Relaxed structures from a DFT study of Sn on Ga's site at the extrinsic stacking fault on (111) in GaAs (F-43m)

They can include metastable forms, forms that only their symmetry keeps from distorting, and reference structures, such as a clean host or a free molecule. Many lattices were held, and may come from another functional. Learned potentials proposed many of the starting structures, and made any amorphous part.

A periodic cell with the fault and a point defect at one site (84 As, 83 Ga and 1 Sn atoms, charge +1), relaxed in r2SCAN:
168
Lattice="12.0318 -6.9465 0 0 13.8931 0 0 0 22.9622" pbc="T T T"
As 10.024 -3.473 2.427
As 4.011 -0.003 2.43
As 8.022 -0.002 2.43
As 12.029 0 2.427
As 2.005 3.472 2.43
As 6.017 3.472 2.43
As 10.029 3.473 2.428
As 4.011 6.946 2.429
As 8.024 6.947 2.427
As 2.005 10.415 2.427
As 6.016 10.415 2.427
As -0.001 13.891 2.428
Ga 8.022 -4.632 3.243
Ga 12.028 -4.632 3.234
Ga 6.018 -1.164 3.235
Ga 10.027 -1.159 3.244
Ga 4.011 2.314 3.236
Ga 8.026 2.315 3.236
Ga 2.003 5.79 3.235
Ga 6.02 5.791 3.235
Ga 10.027 5.787 3.243
Ga 0 9.26 3.243
Ga 4.011 9.261 3.243
Ga 2.004 12.729 3.235
As 8.02 -4.632 5.701
As 12.02 -4.628 5.693
As 6.017 -1.171 5.694
As 10.026 -1.159 5.703
As 4.01 2.314 5.705
As 8.032 2.319 5.694
As 1.995 5.795 5.693
As 6.025 5.796 5.694
As 10.027 5.788 5.702
As -0.001 9.26 5.701
As 4.01 9.261 5.702
As 2.003 12.722 5.693
Ga 8.025 -2.319 6.525
Ga 12.03 -2.316 6.522
Ga 1.992 1.149 6.472
Ga 6.029 1.149 6.473
Ga 10.031 1.155 6.526
Ga 4.01 4.646 6.472
Ga 8.024 4.632 6.522
Ga 12.027 4.626 6.525
Ga 2.005 8.108 6.525
Ga 6.016 8.109 6.525
Ga 10.021 8.102 6.525
Ga 4.01 11.575 6.522
As 8.031 -2.325 8.999
As 12.023 -2.311 8.996
As 1.889 1.09 8.957
As 6.131 1.091 8.958
As 10.04 1.153 8.999
As 8.028 4.635 8.996
As 12.02 4.622 8.998
As 4.01 4.765 8.957
As 2.002 8.118 8.998
As 6.018 8.119 8.998
As 10.013 8.099 8.998
As 4.01 11.569 8.996
Ga 8.021 -4.632 9.832
Ga 11.98 -4.609 9.843
Ga 6.022 -1.213 9.843
Ga 10.021 -1.155 9.834
Sn 4.009 2.316 9.826
Ga 8.071 2.337 9.843
Ga 1.96 5.822 9.843
Ga 6.059 5.822 9.843
Ga 10.03 5.791 9.833
Ga -0.001 9.262 9.832
Ga 4.009 9.256 9.833
Ga 1.998 12.68 9.843
As 8.021 -4.631 12.281
As 12.023 -4.634 12.288
As 6.024 -1.164 12.288
As 10.028 -1.158 12.283
As 8.031 2.312 12.288
As 2.004 5.799 12.288
As 6.018 5.799 12.288
As 10.025 5.788 12.282
As 0 9.262 12.282
As 4.01 9.264 12.282
As 1.998 12.729 12.288
As 4.011 2.316 12.421
Ga 10.018 -3.47 13.116
Ga 4.011 -0.052 13.137
Ga 8.028 -0.004 13.118
Ga 12.025 0.006 13.116
Ga 1.961 3.499 13.137
Ga 6.061 3.5 13.136
Ga 10.034 3.477 13.116
Ga 12.025 6.943 13.116
Ga 4.01 6.954 13.117
Ga 8.028 6.952 13.116
Ga 2.003 10.412 13.116
Ga 6.017 10.411 13.115
As 6.018 -3.475 15.579
As 10.026 -3.472 15.579
As 0.001 0 15.579
As 4.012 -0.007 15.594
As 8.023 0 15.581
As 2.001 3.477 15.594
As 6.024 3.477 15.594
As 10.03 3.474 15.58
As 0 6.948 15.579
As 4.012 6.947 15.58
As 8.025 6.948 15.579
As 2.006 10.417 15.579
Ga 8.023 -4.631 16.401
Ga 12.026 -4.633 16.404
Ga 6.023 -1.163 16.405
Ga 10.029 -1.158 16.401
Ga 4.013 2.316 16.4
Ga 8.03 2.314 16.406
Ga 2.005 5.796 16.405
Ga 6.02 5.796 16.405
Ga 10.028 5.789 16.401
Ga 0.002 9.262 16.401
Ga 4.013 9.263 16.401
Ga 2.001 12.73 16.405
As 8.023 -4.631 18.852
As 6.019 -1.16 18.855
As 10.029 -1.159 18.852
As 0 2.314 18.854
As 4.013 2.315 18.851
As 8.024 2.314 18.855
As 2.007 5.789 18.854
As 6.018 5.79 18.854
As 10.028 5.788 18.852
As 0.002 9.261 18.852
As 4.012 9.262 18.852
As 2.005 12.733 18.854
Ga 10.027 -5.79 19.667
Ga 4.012 -2.317 19.667
Ga 8.025 -2.317 19.668
Ga 2.007 1.157 19.666
Ga 6.019 1.156 19.667
Ga 10.03 1.156 19.668
Ga 0.002 4.63 19.667
Ga 4.013 4.631 19.666
Ga 8.024 4.631 19.668
Ga 2.007 8.105 19.667
Ga 6.018 8.105 19.667
Ga 0 11.576 19.668
As 10.028 -5.79 22.12
As 4.011 -2.317 22.122
As 8.023 -2.317 22.121
As 2.007 1.156 22.12
As 6.017 1.156 22.121
As 10.028 1.156 22.122
As 0.002 4.629 22.121
As 4.012 4.63 22.12
As 8.022 4.63 22.122
As 2.007 8.103 22.121
As 6.017 8.103 22.121
As 0.001 11.575 22.121
Ga 6.017 -3.475 22.933
Ga 10.028 -3.474 22.934
Ga 0.001 -0.002 22.933
Ga 4.012 -0.001 22.935
Ga 8.023 -0.002 22.935
Ga 2.008 3.471 22.934
Ga 6.017 3.472 22.933
Ga 10.028 3.472 22.934
Ga 0.001 6.945 22.933
Ga 4.012 6.946 22.934
Ga 8.023 6.946 22.934
Ga 2.007 10.418 22.934

A periodic cell with the fault and a point defect at one site (84 As, 83 Ga and 1 Sn atoms, charge +1), relaxed in r2SCAN:
168
Lattice="12.0318 -6.9465 0 0 13.8931 0 0 0 22.9622" pbc="T T T"
As 6.016 -3.475 2.435
As 10.026 -3.475 2.434
As 0 -0.001 2.433
As 4.011 -0.001 2.434
As 8.021 -0.001 2.432
As 2.006 3.472 2.434
As 6.016 3.472 2.434
As 10.027 3.472 2.434
As 0 6.945 2.434
As 4.011 6.945 2.432
As 8.021 6.946 2.434
As 2.005 10.418 2.435
Ga 8.021 -4.632 3.247
Ga 2.006 -1.159 3.246
Ga 6.017 -1.158 3.246
Ga 10.026 -1.158 3.246
Ga 0.001 2.315 3.246
Ga 4.011 2.315 3.247
Ga 8.021 2.313 3.246
Ga 2.007 5.789 3.246
Ga 6.015 5.788 3.246
Ga 10.027 5.787 3.246
Ga 0 9.261 3.247
Ga 4.011 9.26 3.246
As 6.018 -1.159 5.702
As 10.024 -1.157 5.702
As 0 2.316 5.703
As 4.012 2.316 5.703
As 8.02 2.311 5.702
As 2.007 5.79 5.702
As 6.013 5.788 5.702
As 10.025 5.786 5.703
As -0.001 9.258 5.703
As 4.011 9.258 5.702
As 8.019 9.262 5.703
As 2.007 12.733 5.703
Ga 10.025 -5.789 6.514
Ga 4.015 -2.32 6.515
Ga 8.022 -2.317 6.523
Ga 2.007 1.158 6.515
Ga 6.015 1.155 6.523
Ga 10.025 1.157 6.523
Ga 0 4.636 6.514
Ga 4.01 4.631 6.523
Ga 8.016 4.627 6.514
Ga 2.006 8.104 6.523
Ga 6.016 8.102 6.523
Ga 0 11.574 6.514
As 8.02 -2.316 8.997
As 2.013 1.161 8.992
As 6.016 1.156 8.997
As 10.024 1.156 8.997
As -0.001 4.645 8.987
As 4.01 4.632 8.996
As 8.008 4.623 8.987
As 2.005 8.102 8.997
As 6.015 8.103 8.996
As 10.018 8.107 8.991
As 0 11.567 8.992
As 4.023 11.569 8.987
Ga 6.018 -1.156 9.816
Ga 10.021 -1.158 9.816
Ga -0.001 2.323 9.762
Ga 4.018 2.319 9.815
Ga 8.021 2.31 9.816
Ga 12.03 2.304 9.815
Ga 2.008 5.789 9.816
Ga 6.012 5.79 9.816
Ga 10.018 5.783 9.761
Ga 4.009 9.256 9.816
Ga 8.013 9.265 9.815
Ga 2.012 12.73 9.762
As 2.121 -1.225 12.229
As 0 2.449 12.229
As 9.91 5.72 12.229
As 8.016 -4.629 12.272
As 6.029 -1.165 12.272
As 10.023 -1.142 12.272
As 4.016 2.318 12.272
As 8.008 2.306 12.272
As 2.006 5.804 12.272
As 6.001 5.783 12.272
As 0 9.254 12.272
As 4.023 9.252 12.272
Ga 9.984 -3.439 13.121
Sn 0 -0.001 13.105
Ga 4.061 0.018 13.121
Ga 8.019 -0.001 13.11
Ga 12.03 -0.004 13.112
Ga 10.016 3.418 13.121
Ga 2.047 3.508 13.121
Ga 6.017 3.474 13.112
Ga 4.01 6.946 13.11
Ga 7.97 6.964 13.121
Ga 2.014 10.365 13.121
Ga 6.013 10.42 13.112
As 6.016 -3.474 15.577
As 10.018 -3.468 15.582
As 4.021 0.004 15.582
As 8.021 0 15.576
As 2.014 3.479 15.582
As 6.017 3.474 15.577
As 10.026 3.462 15.582
As 0 6.945 15.577
As 4.011 6.946 15.576
As 8.013 6.95 15.582
As 2.007 10.408 15.582
As 0.001 -0.001 15.717
Ga 8.016 -4.628 16.41
Ga 2.051 -1.185 16.426
Ga 6.025 -1.162 16.406
Ga 10.026 -1.15 16.406
Ga 4.017 2.319 16.41
Ga 8.015 2.31 16.406
Ga 0.001 2.367 16.426
Ga 2.007 5.797 16.406
Ga 6.009 5.785 16.406
Ga 9.983 5.763 16.426
Ga 0.001 9.255 16.41
Ga 4.019 9.256 16.406
As 8.019 -4.63 18.857
As 2.012 -1.162 18.869
As 6.017 -1.159 18.856
As 10.026 -1.157 18.855
As 0 2.322 18.869
As 4.014 2.317 18.857
As 8.021 2.314 18.855
As 2.006 5.789 18.855
As 6.016 5.788 18.855
As 10.021 5.785 18.87
As 0 9.258 18.857
As 4.012 9.26 18.856
Ga 10.022 -5.786 19.675
Ga 4.02 -2.321 19.681
Ga 8.022 -2.314 19.675
Ga 2.011 1.16 19.674
Ga 6.018 1.156 19.674
Ga 10.025 1.157 19.674
Ga 0.001 4.641 19.681
Ga 4.011 4.632 19.674
Ga 8.014 4.625 19.681
Ga 2.008 8.104 19.675
Ga 6.015 8.102 19.675
Ga 0.001 11.571 19.675
As 10.027 -5.789 22.126
As 4.012 -2.317 22.131
As 8.021 -2.316 22.126
As 2.006 1.157 22.126
As 6.016 1.157 22.126
As 10.027 1.157 22.126
As 0 4.632 22.131
As 4.011 4.63 22.126
As 8.02 4.63 22.131
As 2.006 8.103 22.126
As 6.016 8.103 22.126
As 0 11.577 22.126
Ga 6.018 -3.475 22.943
Ga 10.026 -3.473 22.942
Ga 0.001 0 22.94
Ga 4.012 0 22.942
Ga 8.022 -0.001 22.941
Ga 2.007 3.473 22.942
Ga 6.015 3.472 22.943
Ga 10.027 3.472 22.942
Ga 0 6.948 22.943
Ga 4.011 6.946 22.941
Ga 8.021 6.946 22.942
Ga 2.006 10.418 22.943

A periodic cell with the fault and a point defect at one site (84 As, 83 Ga and 1 Sn atoms, charge +1), relaxed in r2SCAN:
168
Lattice="12.0318 -6.9465 0 0 13.8931 0 0 0 22.9622" pbc="T T T"
As 6.016 -3.474 2.429
As 10.013 -3.466 2.418
As 4.018 -0.004 2.422
As 8.022 0 2.429
As 2.005 3.482 2.422
As 6.03 3.481 2.418
As 10.027 3.472 2.428
As 0 6.947 2.428
As 4.012 6.947 2.429
As 8.021 6.947 2.429
As 12.023 6.942 2.421
As 2.006 10.405 2.418
Ga 12.024 -4.627 3.19
Ga 6.024 -1.162 3.244
Ga 10.028 -1.154 3.245
Ga 4.019 2.321 3.189
Ga 8.025 2.313 3.245
Ga 12.029 2.314 3.245
Ga 2.006 5.798 3.245
Ga 6.016 5.793 3.245
Ga 10.019 5.784 3.245
Ga 4.015 9.261 3.245
Ga 8.018 9.259 3.245
Ga 2.005 12.727 3.189
As 11.916 -4.564 5.66
As 6.022 -1.162 5.704
As 10.014 -1.149 5.704
As 8.036 2.321 5.704
As 4.127 2.383 5.66
As 2.005 5.796 5.704
As 6.029 5.798 5.704
As 10.02 5.785 5.704
As -0.001 9.246 5.703
As 4.013 9.247 5.703
As 8.007 9.268 5.704
As 2.005 12.6 5.659
Ga 8.024 -2.317 6.545
Sn 2.006 1.158 6.535
Ga 10.027 1.158 6.542
Ga 8.019 4.629 6.545
Ga 2.006 8.107 6.545
Ga 6.016 8.104 6.542
Ga 12.023 -2.262 6.552
Ga 6.068 1.139 6.553
Ga 11.99 4.596 6.553
Ga 4.02 4.685 6.553
Ga 9.976 8.085 6.553
Ga 4.053 11.543 6.553
As 8.022 -2.316 9.01
As 6.026 1.153 9.013
As 10.027 1.157 9.008
As -0.001 4.642 9.013
As 4.013 4.641 9.014
As 8.021 4.63 9.01
As 12.023 4.624 9.014
As 2.006 8.105 9.01
As 6.016 8.104 9.008
As 10.017 8.099 9.014
As 4.02 11.571 9.013
As 2.005 1.158 9.146
Ga 6.021 -1.161 9.842
Ga 10.019 -1.154 9.838
Ga 8.03 2.318 9.838
Ga 2.006 5.794 9.842
Ga 6.023 5.794 9.838
Ga 10.021 5.784 9.842
Ga -0.001 9.253 9.838
Ga 4.011 9.253 9.838
Ga 8.013 9.265 9.838
Ga 11.987 -4.606 9.856
Ga 4.055 2.341 9.856
Ga 2.005 12.683 9.856
As 8.02 -4.631 12.286
As 12.027 -4.628 12.297
As 6.019 -1.159 12.288
As 10.026 -1.157 12.286
As 4.017 2.318 12.297
As 8.024 2.315 12.286
As 2.006 5.791 12.287
As 6.018 5.79 12.286
As 10.025 5.787 12.288
As 0 9.26 12.286
As 4.011 9.26 12.286
As 2.006 12.728 12.297
Ga 10.019 -3.469 13.116
Ga 4.015 -0.003 13.11
Ga 8.023 0.001 13.112
Ga 12.03 -0.001 13.11
Ga 2.006 3.478 13.11
Ga 6.024 3.477 13.116
Ga 10.028 3.471 13.111
Ga 4.013 6.946 13.112
Ga 8.02 6.948 13.112
Ga 12.028 6.943 13.109
Ga 2.005 10.41 13.116
Ga 6.015 10.417 13.11
As 6.016 -3.474 15.575
As 10.025 -3.472 15.579
As 0.002 0 15.574
As 4.011 0 15.575
As 8.022 0.001 15.576
As 2.006 3.472 15.575
As 6.019 3.474 15.579
As 10.029 3.473 15.576
As 0 6.945 15.575
As 4.012 6.945 15.576
As 8.023 6.947 15.576
As 2.006 10.416 15.58
Ga 8.02 -4.631 16.395
Ga 2.006 -1.159 16.392
Ga 6.017 -1.158 16.392
Ga 10.027 -1.156 16.395
Ga 0 2.315 16.392
Ga 4.013 2.316 16.392
Ga 8.024 2.316 16.395
Ga 2.006 5.789 16.392
Ga 6.018 5.79 16.395
Ga 10.028 5.789 16.392
Ga 0 9.26 16.395
Ga 4.013 9.26 16.395
As 8.02 -4.631 18.848
As 2.006 -1.158 18.845
As 6.015 -1.158 18.845
As 10.026 -1.157 18.848
As 0.001 2.315 18.845
As 4.012 2.315 18.846
As 8.023 2.316 18.848
As 2.006 5.787 18.845
As 6.018 5.789 18.848
As 10.029 5.789 18.845
As 0 9.26 18.848
As 4.012 9.26 18.848
Ga 10.026 -5.788 19.658
Ga 4.011 -2.316 19.658
Ga 8.021 -2.314 19.658
Ga 2.007 1.158 19.657
Ga 6.018 1.157 19.658
Ga 10.027 1.158 19.662
Ga 0 4.63 19.658
Ga 4.012 4.631 19.658
Ga 8.024 4.632 19.658
Ga 2.007 8.102 19.658
Ga 6.017 8.103 19.662
Ga 0.001 11.576 19.658
As 10.025 -5.788 22.115
As 8.017 -2.313 22.115
As 12.031 -2.315 22.115
As 2.006 1.158 22.115
As 6.018 1.158 22.115
As 10.027 1.157 22.119
As 4.012 4.632 22.115
As 8.025 4.633 22.115
As 2.006 8.099 22.115
As 6.017 8.104 22.12
As 0 11.575 22.115
As 4.011 11.576 22.115
Ga 6.016 -3.474 22.931
Ga 10.022 -3.471 22.921
Ga 4.013 -0.001 22.921
Ga 8.022 0.001 22.931
Ga 2.006 3.475 22.921
Ga 6.021 3.475 22.921
Ga 10.027 3.473 22.931
Ga 0.001 6.946 22.931
Ga 4.012 6.946 22.931
Ga 8.022 6.946 22.931
Ga 2.006 10.414 22.921
Ga -0.001 13.892 22.921

A periodic cell with the fault and a point defect at one site (84 As, 83 Ga and 1 Sn atoms, charge +1), relaxed in r2SCAN:
168
Lattice="12.0318 -6.9465 0 0 13.8931 0 0 0 22.9622" pbc="T T T"
As 6.017 -3.473 2.438
As 10.028 -3.475 2.439
As 4.011 -0.001 2.441
As 8.025 -0.002 2.444
As 2.005 3.473 2.441
As 6.017 3.473 2.44
As 10.027 3.472 2.438
As 0.002 6.946 2.438
As 4.012 6.949 2.444
As 8.021 6.946 2.439
As 12.029 6.944 2.443
As 2.006 10.42 2.439
Ga 8.022 -4.631 3.253
Ga 2.005 -1.158 3.256
Ga 6.018 -1.158 3.255
Ga 10.031 -1.16 3.255
Ga 0 2.314 3.256
Ga 4.012 2.315 3.253
Ga 8.023 2.315 3.255
Ga 2.007 5.789 3.256
Ga 6.017 5.789 3.255
Ga 10.024 5.786 3.255
Ga 0.001 9.262 3.253
Ga 4.012 9.265 3.255
As 8.022 -4.631 5.706
As 2.005 -1.159 5.709
As 6.018 -1.159 5.709
As 10.03 -1.16 5.708
As 0 2.314 5.709
As 4.012 2.315 5.708
As 8.023 2.314 5.708
As 2.007 5.789 5.709
As 6.017 5.789 5.709
As 10.026 5.787 5.708
As 0.001 9.261 5.706
As 4.012 9.264 5.708
Ga 4.012 -2.315 6.528
Ga 8.025 -2.316 6.526
Ga 2.007 1.157 6.526
Ga 6.017 1.157 6.526
Ga 10.029 1.156 6.525
Ga 0.002 4.629 6.528
Ga 4.012 4.63 6.526
Ga 8.022 4.63 6.527
Ga 2.008 8.106 6.525
Ga 6.017 8.105 6.526
Ga 10.026 8.103 6.526
Ga 0 11.576 6.526
As 4.012 -2.316 8.998
As 8.026 -2.318 8.996
As 2.005 1.156 8.998
As 6.019 1.155 8.998
As 10.031 1.154 8.995
As 0.002 4.63 8.998
As 4.012 4.632 8.998
As 8.022 4.63 8.997
As 12.029 4.628 8.996
As 2.007 8.107 8.995
As 6.017 8.107 8.996
As 10.025 8.101 8.996
Ga 8.022 -4.632 9.813
Ga 12.028 -4.634 9.805
Ga 6.02 -1.163 9.805
Ga 10.029 -1.16 9.813
Ga 4.012 2.314 9.804
Ga 8.027 2.313 9.805
Ga 2.005 5.793 9.805
Ga 6.018 5.792 9.805
Ga 10.026 5.787 9.814
Ga 0.001 9.261 9.813
Ga 4.012 9.262 9.814
Ga 2.002 12.731 9.805
As 8.023 -4.632 12.269
As 12.022 -4.637 12.261
As 6.027 -1.166 12.262
As 10.03 -1.159 12.27
As 4.012 2.316 12.271
As 8.034 2.309 12.261
As 2.006 5.801 12.261
As 6.019 5.801 12.261
As 10.027 5.787 12.27
As 0.002 9.261 12.269
As 4.013 9.263 12.27
As 1.997 12.727 12.262
Ga 4.012 -0.015 13.038
Ga 1.993 3.48 13.038
Ga 6.031 3.481 13.038
Ga 10.023 -3.473 13.091
Ga 8.025 -0.003 13.088
Ga 12.03 0.002 13.093
Ga 10.032 3.473 13.091
Ga 4.012 6.949 13.088
Ga 8.026 6.949 13.092
Ga 12.03 6.944 13.089
Ga 2.006 10.414 13.091
Ga 6.019 10.414 13.093
As 4.013 -0.134 15.523
As 1.893 3.539 15.523
As 6.134 3.54 15.523
As 10.015 -3.47 15.564
As 8.031 -0.005 15.562
As 12.024 0.008 15.565
As 10.041 3.477 15.564
As 12.027 6.941 15.562
As 4.013 6.955 15.562
As 8.034 6.955 15.565
As 2.005 10.405 15.565
As 6.02 10.406 15.566
Ga 11.984 -4.653 16.41
Ga 8.023 -4.631 16.4
Ga 6.063 -1.19 16.411
Ga 10.034 -1.162 16.401
Sn 4.013 2.315 16.395
Ga 8.074 2.293 16.411
Ga 2.002 5.843 16.411
Ga 6.025 5.843 16.411
Ga 10.024 5.786 16.401
Ga 0.002 9.261 16.4
Ga 4.013 9.267 16.401
Ga 1.964 12.702 16.411
As 8.023 -4.631 18.852
As 12.024 -4.629 18.857
As 6.02 -1.168 18.858
As 10.028 -1.158 18.851
As 8.032 2.318 18.858
As 1.999 5.795 18.857
As 6.025 5.796 18.858
As 10.029 5.788 18.852
As 0.002 9.261 18.852
As 4.013 9.261 18.852
As 2.005 12.725 18.858
As 4.012 2.315 18.993
Ga 8.031 -2.321 19.68
Ga 12.028 -2.313 19.68
Ga 1.962 1.131 19.702
Ga 6.063 1.131 19.702
Ga 10.037 1.153 19.68
Ga 8.029 4.634 19.68
Ga 12.026 4.625 19.68
Ga 4.012 4.683 19.701
Ga 2.007 8.113 19.68
Ga 6.019 8.113 19.68
Ga 10.02 8.1 19.68
Ga 4.013 11.571 19.68
As 8.024 -2.317 22.13
As 2.001 1.154 22.146
As 6.023 1.154 22.146
As 10.03 1.156 22.13
As 0 4.631 22.129
As 4.011 4.637 22.146
As 8.024 4.631 22.129
As 2.007 8.106 22.13
As 6.017 8.106 22.131
As 10.026 8.103 22.13
As -0.001 11.576 22.13
As 4.012 11.575 22.13
Ga 6.019 -3.472 22.949
Ga 10.028 -3.475 22.949
Ga 10.028 3.471 22.949
Ga 0.003 6.947 22.948
Ga 8.021 6.947 22.949
Ga 2.005 10.42 22.949
Ga 4.012 -0.006 22.952
Ga 8.031 -0.005 22.957
Ga 2.002 3.476 22.952
Ga 6.022 3.476 22.951
Ga 12.025 6.941 22.956
Ga 4.012 6.956 22.957

A periodic cell with the fault and a point defect at one site (84 As, 83 Ga and 1 Sn atoms, charge +1), relaxed in r2SCAN:
168
Lattice="12.0318 -6.9465 0 0 13.8931 0 0 0 22.9622" pbc="T T T"
Ga 4.056 -0.026 0.015
Ga 2.006 3.525 0.015
Ga 11.988 6.92 0.016
As 6.019 -3.475 2.443
As 10.026 -3.473 2.444
As 8.024 -0.001 2.444
As 6.019 3.474 2.443
As 10.026 3.472 2.444
As 0.001 6.948 2.443
As 4.012 6.948 2.444
As 8.021 6.945 2.444
As 2.007 10.417 2.443
As 4.018 -0.004 2.459
As 2.007 3.48 2.459
As 12.027 6.943 2.46
Ga 8.023 -4.633 3.263
Ga 12.029 -4.628 3.265
Ga 6.026 -1.163 3.27
Ga 10.029 -1.157 3.263
Ga 4.017 2.318 3.264
Ga 8.023 2.314 3.262
Ga 2.007 5.798 3.269
Ga 6.016 5.79 3.262
Ga 10.02 5.784 3.27
Ga 0 9.262 3.262
Ga 4.014 9.263 3.262
Ga 2.007 12.729 3.264
As 8.023 -4.632 5.713
As 2.007 -1.159 5.715
As 6.02 -1.16 5.718
As 10.029 -1.159 5.713
As 0.001 2.315 5.715
As 4.013 2.315 5.715
As 8.023 2.314 5.713
As 2.007 5.791 5.718
As 6.017 5.788 5.713
As 10.026 5.786 5.718
As 0.002 9.261 5.713
As 4.013 9.262 5.713
Ga 10.028 -5.79 6.536
Ga 4.014 -2.317 6.536
Ga 8.026 -2.318 6.537
Ga 2.008 1.157 6.534
Ga 6.019 1.157 6.536
Ga 10.028 1.157 6.534
Ga 0.002 4.631 6.536
Ga 4.013 4.632 6.536
Ga 8.021 4.629 6.537
Ga 2.008 8.107 6.537
Ga 6.018 8.103 6.533
Ga 0.001 11.576 6.536
As 10.028 -5.791 9.003
As 4.013 -2.317 9.003
As 8.024 -2.318 9.004
As 2.007 1.156 9.002
As 6.017 1.156 9.003
As 10.028 1.157 9.001
As 0.002 4.63 9.003
As 4.012 4.631 9.003
As 8.021 4.629 9.003
As 2.007 8.105 9.004
As 6.018 8.103 9.001
As 0.001 11.576 9.003
Ga 2.006 -1.16 9.816
Ga 6.018 -1.16 9.817
Ga 10.028 -1.158 9.817
Ga 0.001 2.314 9.817
Ga 4.012 2.314 9.816
Ga 8.023 2.313 9.817
Ga 2.007 5.789 9.817
Ga 6.017 5.789 9.817
Ga 10.027 5.786 9.817
Ga 0 9.26 9.817
Ga 4.013 9.26 9.817
Ga 8.022 9.26 9.817
As 6.019 -1.16 12.272
As 10.028 -1.157 12.271
As 0 2.315 12.271
As 4.013 2.315 12.27
As 8.024 2.313 12.27
As 2.007 5.79 12.271
As 6.017 5.79 12.27
As 10.026 5.786 12.271
As -0.001 9.259 12.271
As 4.014 9.26 12.271
As 8.021 9.26 12.271
As 2.006 12.733 12.27
Ga 6.017 -3.475 13.091
Ga 10.023 -3.472 13.081
Ga 4.013 -0.002 13.082
Ga 8.022 -0.001 13.09
Ga 2.006 3.474 13.082
Ga 6.021 3.475 13.081
Ga 10.027 3.471 13.09
Ga 0 6.945 13.091
Ga 4.012 6.945 13.09
Ga 8.022 6.945 13.09
Ga 2.006 10.414 13.081
Ga -0.001 13.89 13.082
As 10.014 -3.467 15.554
As 4.02 -0.006 15.558
As 8.023 -0.001 15.563
As 2.006 3.483 15.559
As 6.029 3.479 15.554
As 10.026 3.471 15.564
As 0 6.947 15.564
As 4.013 6.947 15.564
As 8.021 6.946 15.564
As 12.024 6.941 15.559
As 2.006 10.404 15.554
As 6.018 10.417 15.564
Ga 12.025 -4.627 16.33
Ga 4.019 2.319 16.329
Ga 2.007 12.725 16.329
Ga 6.025 -1.163 16.381
Ga 10.029 -1.154 16.383
Ga 8.024 2.312 16.383
Ga 12.029 2.314 16.383
Ga 2.007 5.798 16.382
Ga 6.016 5.791 16.383
Ga 10.02 5.783 16.382
Ga 4.016 9.261 16.383
Ga 8.02 9.258 16.383
As 11.918 -4.565 18.799
As 6.025 -1.163 18.84
As 10.016 -1.149 18.841
As 8.035 2.32 18.841
As 12.03 2.3 18.841
As 4.127 2.382 18.798
As 2.006 5.798 18.841
As 6.028 5.797 18.841
As 10.019 5.784 18.841
As 4.014 9.247 18.841
As 8.008 9.267 18.842
As 2.006 12.6 18.798
Ga 8.027 -2.318 19.676
Ga 12.026 -2.261 19.684
Ga 6.067 1.136 19.684
Sn 2.007 1.157 19.668
Ga 10.027 1.158 19.674
Ga 8.018 4.628 19.676
Ga 11.989 4.597 19.685
Ga 4.018 4.686 19.684
Ga 2.006 8.11 19.676
Ga 6.017 8.103 19.674
Ga 9.977 8.083 19.685
Ga 4.056 11.544 19.684
As 8.022 -2.316 22.128
As 12.025 -2.309 22.132
As 6.026 1.16 22.132
As 10.027 1.157 22.127
As 4.018 4.638 22.132
As 8.022 4.631 22.128
As 12.03 4.621 22.133
As 2.006 8.104 22.128
As 6.017 8.104 22.127
As 10.018 8.107 22.133
As 4.014 11.568 22.132
As 2.006 1.157 22.267
Ga 6.024 -3.479 22.955
Ga 10.022 -3.47 22.957
Ga 8.03 -0.004 22.956
Ga 6.022 3.476 22.955
Ga 10.02 3.467 22.956
Ga 8.014 6.942 22.956
Ga 0 6.955 22.955
Ga 4.013 6.956 22.956
Ga 2.006 10.414 22.956
